Relaxed structures: amorphous Be0.9In0.1O1.05 on 4H-SiC

The learned potential PET-MAD made the insulator by melting and quenching. DFT then relaxed each cell, the stacks only partly.

A periodic stack with two interfaces, and hydrogen caps where the channel is cut (Be59C120H24In6O80Si120), relaxed in r2SCAN:
409
Lattice="9.2284 5.328 0 -9.2284 5.328 0 0 0 43.2783" pbc="T T T"
Si -1.517 2.584 0.023
Si 1.543 2.66 0.057
Si 4.56 2.701 0.061
Si -9.169 5.343 0.052
Si 6.146 5.282 0.087
Si -1.545 7.98 0.075
C -1.537 4.416 0.529
C 3.107 7.165 0.532
C 1.559 4.45 0.607
C -4.585 4.453 0.56
C -6.163 7.068 0.632
C 0.009 7.071 0.568
C -1.501 9.765 0.626
C 0.019 1.774 0.689
C -7.67 4.43 0.657
C 4.602 4.458 0.688
C -3.096 7.125 0.651
C 6.172 7.066 0.667
Si 0.003 1.775 2.546
Si -7.683 4.437 2.524
Si -4.611 4.441 2.487
Si -1.536 4.434 2.478
Si 1.541 4.444 2.501
Si 4.609 4.446 2.54
Si -6.156 7.092 2.518
Si -3.083 7.104 2.527
Si 0.006 7.093 2.491
Si 3.084 7.12 2.473
Si 6.152 7.097 2.533
Si -1.529 9.769 2.526
C -1.538 0.888 3.142
C 1.538 0.888 3.142
C -6.152 3.552 3.142
C -3.076 3.552 3.142
C 0 3.552 3.142
C 3.076 3.552 3.142
C 6.152 3.552 3.142
C -4.614 6.216 3.142
C -1.538 6.216 3.142
C 1.538 6.216 3.142
C 4.614 6.216 3.142
C 0 8.88 3.142
Si -1.538 0.888 5.036
Si 1.538 0.888 5.036
Si -6.152 3.552 5.036
Si -3.076 3.552 5.036
Si 0 3.552 5.036
Si 3.076 3.552 5.036
Si 6.152 3.552 5.036
Si -4.614 6.216 5.036
Si -1.538 6.216 5.036
Si 1.538 6.216 5.036
Si 4.614 6.216 5.036
Si 0 8.88 5.036
C -3.076 1.776 5.666
C 0 1.776 5.666
C 3.076 1.776 5.666
C -7.69 4.44 5.666
C -4.614 4.44 5.666
C -1.538 4.44 5.666
C 1.538 4.44 5.666
C 4.614 4.44 5.666
C 7.69 4.44 5.666
C -3.076 7.104 5.666
C 0 7.104 5.666
C 3.076 7.104 5.666
Si -3.076 1.776 7.554
Si 0 1.776 7.554
Si 3.076 1.776 7.554
Si -7.69 4.44 7.554
Si -4.614 4.44 7.554
Si -1.538 4.44 7.554
Si 1.538 4.44 7.554
Si 4.614 4.44 7.554
Si 7.69 4.44 7.554
Si -3.076 7.104 7.554
Si 0 7.104 7.554
Si 3.076 7.104 7.554
C 0 0 8.178
C -4.614 2.664 8.178
C -1.538 2.664 8.178
C 1.538 2.664 8.178
C 4.614 2.664 8.178
C -6.152 5.328 8.178
C -3.076 5.328 8.178
C 0 5.328 8.178
C 3.076 5.328 8.178
C 6.152 5.328 8.178
C -1.538 7.992 8.178
C 1.538 7.992 8.178
Si 0 0 10.071
Si -4.614 2.664 10.071
Si -1.538 2.664 10.071
Si 1.538 2.664 10.071
Si 4.614 2.664 10.071
Si -6.152 5.328 10.071
Si -3.076 5.328 10.071
Si 0 5.328 10.071
Si 3.076 5.328 10.071
Si 6.152 5.328 10.071
Si -1.538 7.992 10.071
Si 1.538 7.992 10.071
C -3.076 1.776 10.702
C 0 1.776 10.702
C 3.076 1.776 10.702
C -7.69 4.44 10.702
C -4.614 4.44 10.702
C -1.538 4.44 10.702
C 1.538 4.44 10.702
C 4.614 4.44 10.702
C 7.69 4.44 10.702
C -3.076 7.104 10.702
C 0 7.104 10.702
C 3.076 7.104 10.702
H -3.076 1.776 11.772
H 0 1.776 11.772
H 3.076 1.776 11.772
H -7.69 4.44 11.772
H -4.614 4.44 11.772
H -1.538 4.44 11.772
H 1.538 4.44 11.772
H 4.614 4.44 11.772
H 7.69 4.44 11.772
H -3.076 7.104 11.772
H 0 7.104 11.772
H 3.076 7.104 11.772
H -3.076 1.776 15.632
H 0 1.776 15.632
H 3.076 1.776 15.632
H -7.69 4.44 15.632
H -4.614 4.44 15.632
H -1.538 4.44 15.632
H 1.538 4.44 15.632
H 4.614 4.44 15.632
H 7.69 4.44 15.632
H -3.076 7.104 15.632
H 0 7.104 15.632
H 3.076 7.104 15.632
C -3.076 1.776 16.702
C 0 1.776 16.702
C 3.076 1.776 16.702
C -7.69 4.44 16.702
C -4.614 4.44 16.702
C -1.538 4.44 16.702
C 1.538 4.44 16.702
C 4.614 4.44 16.702
C 7.69 4.44 16.702
C -3.076 7.104 16.702
C 0 7.104 16.702
C 3.076 7.104 16.702
Si 0 0 17.333
Si -4.614 2.664 17.333
Si -1.538 2.664 17.333
Si 1.538 2.664 17.333
Si 4.614 2.664 17.333
Si -6.152 5.328 17.333
Si -3.076 5.328 17.333
Si 0 5.328 17.333
Si 3.076 5.328 17.333
Si 6.152 5.328 17.333
Si -1.538 7.992 17.333
Si 1.538 7.992 17.333
C 0 0 19.227
C -4.614 2.664 19.227
C -1.538 2.664 19.227
C 1.538 2.664 19.227
C 4.614 2.664 19.227
C -6.152 5.328 19.227
C -3.076 5.328 19.227
C 0 5.328 19.227
C 3.076 5.328 19.227
C 6.152 5.328 19.227
C -1.538 7.992 19.227
C 1.538 7.992 19.227
Si -3.076 1.776 19.85
Si 0 1.776 19.85
Si 3.076 1.776 19.85
Si -7.69 4.44 19.85
Si -4.614 4.44 19.85
Si -1.538 4.44 19.85
Si 1.538 4.44 19.85
Si 4.614 4.44 19.85
Si 7.69 4.44 19.85
Si -3.076 7.104 19.85
Si 0 7.104 19.85
Si 3.076 7.104 19.85
C -3.076 1.776 21.738
C 0 1.776 21.738
C 3.076 1.776 21.738
C -7.69 4.44 21.738
C -4.614 4.44 21.738
C -1.538 4.44 21.738
C 1.538 4.44 21.738
C 4.614 4.44 21.738
C 7.69 4.44 21.738
C -3.076 7.104 21.738
C 0 7.104 21.738
C 3.076 7.104 21.738
Si -1.538 0.888 22.368
Si 1.538 0.888 22.368
Si -6.152 3.552 22.368
Si -3.076 3.552 22.368
Si 0 3.552 22.368
Si 3.076 3.552 22.368
Si 6.152 3.552 22.368
Si -4.614 6.216 22.368
Si -1.538 6.216 22.368
Si 1.538 6.216 22.368
Si 4.614 6.216 22.368
Si 0 8.88 22.368
C -1.538 0.888 24.262
C 1.538 0.888 24.262
C -6.152 3.552 24.262
C -3.076 3.552 24.262
C 0 3.552 24.262
C 3.076 3.552 24.262
C 6.152 3.552 24.262
C -4.614 6.216 24.262
C -1.538 6.216 24.262
C 1.538 6.216 24.262
C 4.614 6.216 24.262
C 0 8.88 24.262
Si -3.075 1.778 24.874
Si 0 1.788 24.944
Si -7.693 4.444 24.867
Si -4.614 4.434 24.91
Si -1.547 4.441 24.925
Si 1.531 4.436 24.914
Si 4.605 4.447 24.909
Si -6.144 7.098 24.927
Si -3.074 7.1 24.87
Si 0.003 7.1 24.855
Si 3.068 7.098 24.863
Si -1.538 9.764 24.866
C -7.708 4.454 26.733
C -3.065 7.106 26.721
C 0.009 7.1 26.703
C 3.037 7.094 26.723
C 6.146 7.098 26.735
C -1.539 9.756 26.735
C -4.63 4.404 26.829
C 1.505 4.429 26.806
C 4.586 4.471 26.831
C -0.004 1.803 26.923
C -1.578 4.452 26.852
C -6.118 7.082 26.851
Si 4.576 7.916 27.349
Si -1.513 7.972 27.305
Si 1.52 8.004 27.296
Si -6.181 5.276 27.436
Si 3.003 5.347 27.437
Si 6.178 5.328 27.35
Si -0.033 5.352 27.434
Si -4.551 8.015 27.417
Si -0.012 10.638 27.376
Si -1.613 2.685 27.487
Si 1.609 2.688 27.526
Si -3.132 5.367 27.454
O 6.444 5.475 28.982
O -0.109 5.621 29.024
O 4.482 7.509 28.955
O -1.417 7.858 28.96
O 1.49 8.03 28.97
O -4.126 8.097 28.991
O -0.006 10.403 29.02
O -2.015 2.634 29.114
O 1.95 2.849 29.118
O -6.316 5.022 29.077
O 2.773 5.521 29.079
O -3.355 5.654 29.079
Be -2.81 7.244 29.535
Be 0.052 7.153 29.528
Be 5.882 6.891 29.561
Be 3.012 7.009 29.657
Be 1.388 9.724 29.695
Be 7.789 5.03 29.756
Be -4.892 5.294 30.01
Be 2.237 4.284 30.105
Be 2.58 2.162 30.535
Be 4.673 2.719 30.534
O -5.308 6.622 30.82
O 3.46 3.671 30.93
O -4.379 4.111 30.994
Be -0.039 5.503 31.01
O 0.371 6.999 31.02
In -2.205 3.449 31.066
O 0.951 4.319 31.101
O 5.764 7.004 31.134
O -2.955 7.598 31.088
O 7.596 4.945 31.242
O 2.983 7.327 31.204
O 1.098 9.583 31.232
O 1.477 1.717 31.49
Be 4.445 7.907 31.564
Be 1.321 8.074 31.629
O -1.527 5.291 31.651
Be 0.673 2.967 31.803
Be -2.663 6.314 31.936
Be -2.415 8.876 31.998
Be 6.3 5.715 32.099
Be -7.762 5.647 32.243
Be -0.409 9.825 32.203
O 5.53 4.382 32.448
Be 3.969 4.079 32.472
Be -4.711 4.55 32.481
Be -5.386 6.627 32.5
O -0.681 2.819 32.611
Be 2.524 6.628 32.571
O -1.083 8.512 32.849
O -6.224 5.234 32.851
O -3.823 5.868 32.905
O 0.192 0.235 33.186
O -4.695 3.016 33.16
O 3.072 5.386 33.201
O 3.734 2.627 33.265
O 1.527 7.736 33.253
O 6.761 6.456 33.422
Be -0.835 1.341 33.588
Be -1.106 3.874 33.688
Be -0.053 7.788 33.705
Be -3.436 2.39 34.013
O -2.528 3.711 34.307
Be -3.868 6.11 34.432
In -6.215 3.926 34.506
Be 3.246 3.031 34.625
O -0.138 4.409 34.753
Be 6.777 5.943 34.968
Be 5.578 3.537 35.147
O -0.469 7.188 35.071
In 3.29 5.86 35.215
O -1.073 1.464 35.325
O 1.934 2.577 35.266
O -3.247 7.304 35.278
O 4.173 4.018 35.426
O -4.834 5.35 35.358
O 5.419 6.838 35.411
O 6.885 4.351 35.462
Be -0.054 5.781 35.595
Be 0.973 3.695 35.67
Be -1.762 7.789 35.712
O 3.145 7.839 35.964
In -1.828 3.497 36.215
Be 2.344 1.536 36.34
O 1.504 5.177 36.337
Be -0.149 1.192 36.55
Be -4.336 6.327 36.539
Be 4.586 7.513 36.612
O -7.923 5.878 36.883
Be 7.256 4.386 36.958
O -0.832 5.478 37.05
O 0.035 2.885 37.082
O -5.555 7.144 37.063
O -1.727 8.031 37.432
O -3.528 3.161 37.517
Be 0.58 5.093 37.567
O -3.293 5.823 37.632
O 8.323 5.441 37.653
Be -1.841 6.414 37.841
O 4.319 6.479 37.931
O 6.009 4.6 38.032
Be -8.551 5.196 38.113
Be 4.506 4.971 38.194
Be -3.768 4.547 38.287
Be 3.54 2.377 38.418
Be 5.447 7.296 38.534
Be 0.231 3.035 38.571
Be -2.603 8.631 38.686
Be 7.246 5.468 38.847
O 3.598 3.886 38.949
O 0.627 4.513 39.045
O 1.215 9.741 39.387
O -0.075 2.004 39.613
O -4.511 4.458 39.628
O -1.213 6.473 39.585
O 6.537 6.8 39.553
O -5.79 6.849 39.685
O -1.595 9.57 39.766
O -1.918 3.999 39.911
O -3.319 7.891 39.879
Be -1.514 2.529 40.044
In -0.041 8.166 39.959
Be -0.694 5.022 40.105
Be -5.547 5.43 40.184
Be -4.777 7.812 40.344
In 2.139 4.202 40.492
Be -3.348 4.204 40.652
Be -2.418 6.822 40.693
Be 6.667 3.874 40.923
Be -7.716 4.574 41.004
Be 0.206 1.65 41.105
Be 6.189 6.753 41.137
O 0.092 5.201 41.525
O -3.968 2.705 41.614
O -6.283 5.123 41.58
O 3.093 5.511 41.647
O -3.081 5.572 41.584
O 1.321 8.33 41.587
O -1.437 2.128 41.687
O 1.361 2.619 41.689
O 6.149 5.24 41.696
O -8.913 5.477 41.69
O -1.721 7.996 41.704
O 4.357 2.891 41.77
Si -4.503 2.68 43.205
Si -6.153 5.298 43.239
Si 0.024 5.285 43.162
Si -3.067 5.384 43.247
Si 1.516 8.023 43.216
Si 3.099 5.372 43.256

A periodic stack with two interfaces, and hydrogen caps where the channel is cut (Be59C120H24In6O80Si120), relaxed in r2SCAN:
409
Lattice="9.2284 5.328 0 -9.2284 5.328 0 0 0 43.8608" pbc="T T T"
Si -6.094 5.281 0.009
Si -3.053 5.272 0.008
Si -4.563 7.938 0.01
Si -1.459 7.941 0.048
Si 1.583 7.992 0.025
Si 0.022 10.607 0.061
C 1.536 4.405 0.535
C 0.021 1.735 0.616
C -4.58 4.379 0.639
C 4.603 4.394 0.611
C 6.17 7.041 0.557
C -6.116 7.068 0.594
C -3.021 7.06 0.632
C 0.057 7.059 0.638
C 3.087 7.064 0.63
C -1.535 9.724 0.62
C -7.655 4.431 0.661
C -1.537 4.389 0.658
Si 0.005 1.77 2.507
Si -7.68 4.442 2.53
Si -4.607 4.425 2.517
Si -1.541 4.431 2.525
Si 1.538 4.436 2.477
Si 4.609 4.432 2.504
Si -6.148 7.098 2.498
Si -3.064 7.094 2.518
Si 0.014 7.093 2.522
Si 3.075 7.096 2.511
Si 6.153 7.092 2.49
Si -1.544 9.761 2.518
C -1.538 0.888 3.142
C 1.538 0.888 3.142
C -6.152 3.552 3.142
C -3.076 3.552 3.142
C 0 3.552 3.142
C 3.076 3.552 3.142
C 6.152 3.552 3.142
C -4.614 6.216 3.142
C -1.538 6.216 3.142
C 1.538 6.216 3.142
C 4.614 6.216 3.142
C 0 8.88 3.142
Si -1.538 0.888 5.036
Si 1.538 0.888 5.036
Si -6.152 3.552 5.036
Si -3.076 3.552 5.036
Si 0 3.552 5.036
Si 3.076 3.552 5.036
Si 6.152 3.552 5.036
Si -4.614 6.216 5.036
Si -1.538 6.216 5.036
Si 1.538 6.216 5.036
Si 4.614 6.216 5.036
Si 0 8.88 5.036
C -3.076 1.776 5.666
C 0 1.776 5.666
C 3.076 1.776 5.666
C -7.69 4.44 5.666
C -4.614 4.44 5.666
C -1.538 4.44 5.666
C 1.538 4.44 5.666
C 4.614 4.44 5.666
C 7.69 4.44 5.666
C -3.076 7.104 5.666
C 0 7.104 5.666
C 3.076 7.104 5.666
Si -3.076 1.776 7.554
Si 0 1.776 7.554
Si 3.076 1.776 7.554
Si -7.69 4.44 7.554
Si -4.614 4.44 7.554
Si -1.538 4.44 7.554
Si 1.538 4.44 7.554
Si 4.614 4.44 7.554
Si 7.69 4.44 7.554
Si -3.076 7.104 7.554
Si 0 7.104 7.554
Si 3.076 7.104 7.554
C 0 0 8.178
C -4.614 2.664 8.178
C -1.538 2.664 8.178
C 1.538 2.664 8.178
C 4.614 2.664 8.178
C -6.152 5.328 8.178
C -3.076 5.328 8.178
C 0 5.328 8.178
C 3.076 5.328 8.178
C 6.152 5.328 8.178
C -1.538 7.992 8.178
C 1.538 7.992 8.178
Si 0 0 10.071
Si -4.614 2.664 10.071
Si -1.538 2.664 10.071
Si 1.538 2.664 10.071
Si 4.614 2.664 10.071
Si -6.152 5.328 10.071
Si -3.076 5.328 10.071
Si 0 5.328 10.071
Si 3.076 5.328 10.071
Si 6.152 5.328 10.071
Si -1.538 7.992 10.071
Si 1.538 7.992 10.071
C -3.076 1.776 10.702
C 0 1.776 10.702
C 3.076 1.776 10.702
C -7.69 4.44 10.702
C -4.614 4.44 10.702
C -1.538 4.44 10.702
C 1.538 4.44 10.702
C 4.614 4.44 10.702
C 7.69 4.44 10.702
C -3.076 7.104 10.702
C 0 7.104 10.702
C 3.076 7.104 10.702
H -3.076 1.776 11.772
H 0 1.776 11.772
H 3.076 1.776 11.772
H -7.69 4.44 11.772
H -4.614 4.44 11.772
H -1.538 4.44 11.772
H 1.538 4.44 11.772
H 4.614 4.44 11.772
H 7.69 4.44 11.772
H -3.076 7.104 11.772
H 0 7.104 11.772
H 3.076 7.104 11.772
H -3.076 1.776 15.632
H 0 1.776 15.632
H 3.076 1.776 15.632
H -7.69 4.44 15.632
H -4.614 4.44 15.632
H -1.538 4.44 15.632
H 1.538 4.44 15.632
H 4.614 4.44 15.632
H 7.69 4.44 15.632
H -3.076 7.104 15.632
H 0 7.104 15.632
H 3.076 7.104 15.632
C -3.076 1.776 16.702
C 0 1.776 16.702
C 3.076 1.776 16.702
C -7.69 4.44 16.702
C -4.614 4.44 16.702
C -1.538 4.44 16.702
C 1.538 4.44 16.702
C 4.614 4.44 16.702
C 7.69 4.44 16.702
C -3.076 7.104 16.702
C 0 7.104 16.702
C 3.076 7.104 16.702
Si 0 0 17.333
Si -4.614 2.664 17.333
Si -1.538 2.664 17.333
Si 1.538 2.664 17.333
Si 4.614 2.664 17.333
Si -6.152 5.328 17.333
Si -3.076 5.328 17.333
Si 0 5.328 17.333
Si 3.076 5.328 17.333
Si 6.152 5.328 17.333
Si -1.538 7.992 17.333
Si 1.538 7.992 17.333
C 0 0 19.227
C -4.614 2.664 19.227
C -1.538 2.664 19.227
C 1.538 2.664 19.227
C 4.614 2.664 19.227
C -6.152 5.328 19.227
C -3.076 5.328 19.227
C 0 5.328 19.227
C 3.076 5.328 19.227
C 6.152 5.328 19.227
C -1.538 7.992 19.227
C 1.538 7.992 19.227
Si -3.076 1.776 19.85
Si 0 1.776 19.85
Si 3.076 1.776 19.85
Si -7.69 4.44 19.85
Si -4.614 4.44 19.85
Si -1.538 4.44 19.85
Si 1.538 4.44 19.85
Si 4.614 4.44 19.85
Si 7.69 4.44 19.85
Si -3.076 7.104 19.85
Si 0 7.104 19.85
Si 3.076 7.104 19.85
C -3.076 1.776 21.738
C 0 1.776 21.738
C 3.076 1.776 21.738
C -7.69 4.44 21.738
C -4.614 4.44 21.738
C -1.538 4.44 21.738
C 1.538 4.44 21.738
C 4.614 4.44 21.738
C 7.69 4.44 21.738
C -3.076 7.104 21.738
C 0 7.104 21.738
C 3.076 7.104 21.738
Si -1.538 0.888 22.369
Si 1.538 0.888 22.369
Si -6.152 3.552 22.369
Si -3.076 3.552 22.369
Si 0 3.552 22.369
Si 3.076 3.552 22.369
Si 6.152 3.552 22.369
Si -4.614 6.216 22.369
Si -1.538 6.216 22.369
Si 1.538 6.216 22.369
Si 4.614 6.216 22.369
Si 0 8.88 22.369
C -1.538 0.888 24.262
C 1.538 0.888 24.262
C -6.152 3.552 24.262
C -3.076 3.552 24.262
C 0 3.552 24.262
C 3.076 3.552 24.262
C 6.152 3.552 24.262
C -4.614 6.216 24.262
C -1.538 6.216 24.262
C 1.538 6.216 24.262
C 4.614 6.216 24.262
C 0 8.88 24.262
Si -3.079 1.777 24.912
Si -0.008 1.771 24.905
Si 3.062 1.783 24.881
Si -7.7 4.449 24.924
Si -4.623 4.449 24.9
Si -1.535 4.444 24.867
Si 1.537 4.449 24.905
Si 4.603 4.448 24.86
Si 7.686 4.439 24.875
Si -3.085 7.109 24.872
Si 0.016 7.115 24.913
Si 3.082 7.118 24.92
C 7.654 4.438 26.745
C -1.542 4.481 26.716
C 4.567 4.486 26.714
C -3.085 1.793 26.836
C -0.042 1.779 26.802
C 3.02 1.83 26.756
C -4.648 4.503 26.798
C 1.527 4.493 26.805
C -3.118 7.143 26.755
C 0.037 7.161 26.837
C 3.099 7.175 26.834
C -7.73 4.502 26.858
Si 4.545 2.729 27.319
Si -3.078 5.369 27.337
Si -1.56 7.99 27.348
Si -1.546 2.72 27.392
Si 1.468 2.712 27.439
Si 6.106 5.304 27.36
Si -6.194 5.423 27.414
Si -0.012 5.375 27.403
Si 3.071 5.395 27.412
Si -4.576 2.752 27.494
Si 9.126 5.336 27.47
Si 1.609 8.087 27.529
O 1.226 2.796 29.034
O 4.318 2.852 28.957
O -1.519 2.974 29.034
O 6.023 4.91 28.97
O -2.875 5.361 28.977
O -1.644 7.891 29.012
O -4.267 3.027 29.092
O 8.751 5.126 29.085
O -0.189 5.41 29.053
O 3.251 5.477 29.057
O -6.259 5.647 29.076
O 1.973 8.246 29.167
Be -1.637 6.25 29.533
Be -1.87 9.467 29.505
Be -0.067 3.426 29.632
Be -2.872 3.767 29.614
Be 4.504 4.452 29.582
Be -5.479 6.936 29.737
Be 2.538 6.783 30.046
Be -6.962 4.457 30.081
Be 8.831 5.302 30.699
Be -4.694 3.217 30.754
Be 0.207 5.437 30.832
O 0.008 3.868 31.13
O -1.455 6.052 31.093
O 1.384 6.415 31.116
O 3.744 7.179 31.087
O -1.739 9.593 31.081
O -3.166 3.814 31.171
O -5.8 4.332 31.197
O 4.623 4.449 31.159
O -5.057 6.977 31.195
O -8.169 4.914 31.323
O -0.848 1.235 31.636
Be 4.328 5.921 31.817
Be -0.009 2.591 31.934
Be 6.082 4.565 31.945
Be -2.307 4.901 31.887
Be -5.455 5.711 31.906
Be 4.383 3.003 32.005
In -1.392 7.841 32.163
Be 2.333 6.964 32.274
Be -6.983 4.374 32.382
Be -2.119 1.579 32.575
Be 0.321 0.497 32.683
O 5.798 6.032 32.706
O -3.293 8.504 32.8
O 3.233 5.876 33.044
O 0.851 2.036 33.136
O 3.355 3.119 33.249
O -6.277 5.654 33.205
O 2.102 8.358 33.27
O -2.295 5.187 33.427
O -1.625 2.644 33.569
O -0.203 7.182 33.601
Be 2.36 1.88 33.693
O -0.097 9.998 33.681
Be 3.167 4.537 33.779
Be -2.43 3.797 34.137
Be 4.525 6.285 34.069
Be 0.575 8.447 34.132
Be -0.102 2.935 34.213
Be -0.761 5.867 34.321
O 0.167 4.542 34.472
Be 3.088 8.504 34.493
O 4.292 7.62 34.803
In -4.019 8.321 34.786
O 4.204 4.909 34.965
Be -5.783 5.779 34.978
Be -2.934 5.635 35.053
O -4.29 6.347 35.052
O 2.475 1.647 35.252
O -3.098 4.079 35.526
O -6.104 4.292 35.619
In 8.415 5.039 35.591
O -1.609 6.248 35.625
O -0.016 2.322 35.681
O 0.634 8.539 35.744
O -2.515 9.127 35.905
Be -4.525 3.392 35.963
O 6.978 6.476 36.234
Be 1.365 1.649 36.31
Be -1.364 2.325 36.441
Be 3.642 5.249 36.381
In 0.446 4.375 36.546
Be 1.715 9.508 36.563
O 2.464 4.49 36.867
O -8.405 5.532 36.924
Be 5.98 5.945 37.243
Be -1.512 6.525 37.158
Be 0.353 7.85 37.192
Be -2.92 4.235 37.3
O 4.408 6.013 37.448
Be -2.338 9.076 37.436
O -4.266 3.361 37.53
O -1.437 3.446 37.499
O 0.165 6.203 37.583
O 1.62 2.384 37.763
Be 2.783 3.354 37.895
O -1.228 8.104 37.861
O 1.66 8.571 37.947
O -2.576 5.667 37.975
O 6.341 4.884 38.283
Be 0.879 1.162 38.411
In 3.531 7.596 38.635
O 4.084 3.438 38.75
Be 4.84 4.893 38.815
Be -1.26 3.033 38.997
Be 0.482 6.289 39.136
O -0.47 1.752 39.217
Be -1.958 5.452 39.335
Be 1.361 9.349 39.38
Be -4.316 7.684 39.546
Be -1.324 8.156 39.514
O -7.576 5.663 39.557
O 1.863 6.174 39.687
Be -6.081 5.376 39.928
O -0.915 6.522 39.947
O -1.747 4.086 40.017
O -6.19 3.748 40.097
O 4.38 5.938 40.063
O -4.841 6.293 40.092
O -2.916 8.258 40.111
O 0.014 8.914 40.092
Be 2.89 5.656 40.623
In 0.268 1.466 41.056
Be 5.927 3.486 41.477
Be -0.835 6.595 41.488
Be -1.716 4.178 41.565
Be -4.455 6.093 41.595
Be 4.734 6.133 41.588
Be 3.149 8.816 41.634
Be 0.167 8.956 41.616
O 1.576 2.526 42.175
O -1.421 2.748 42.221
O -5.83 5.137 42.236
O 5.943 5.076 42.16
O -3.058 5.255 42.194
O -0.393 5.318 42.223
O 3.223 5.416 42.157
O -4.32 7.788 42.237
O 4.449 7.784 42.184
O 1.624 8.255 42.246
O -1.178 7.953 42.252
O 0.009 10.45 42.275
Si 1.565 2.608 43.785
Si 6.143 5.242 43.827
Si -0.037 5.281 43.848
Si 3.075 5.302 43.798
Si 4.62 7.929 43.838
Si -1.507 2.625 43.854
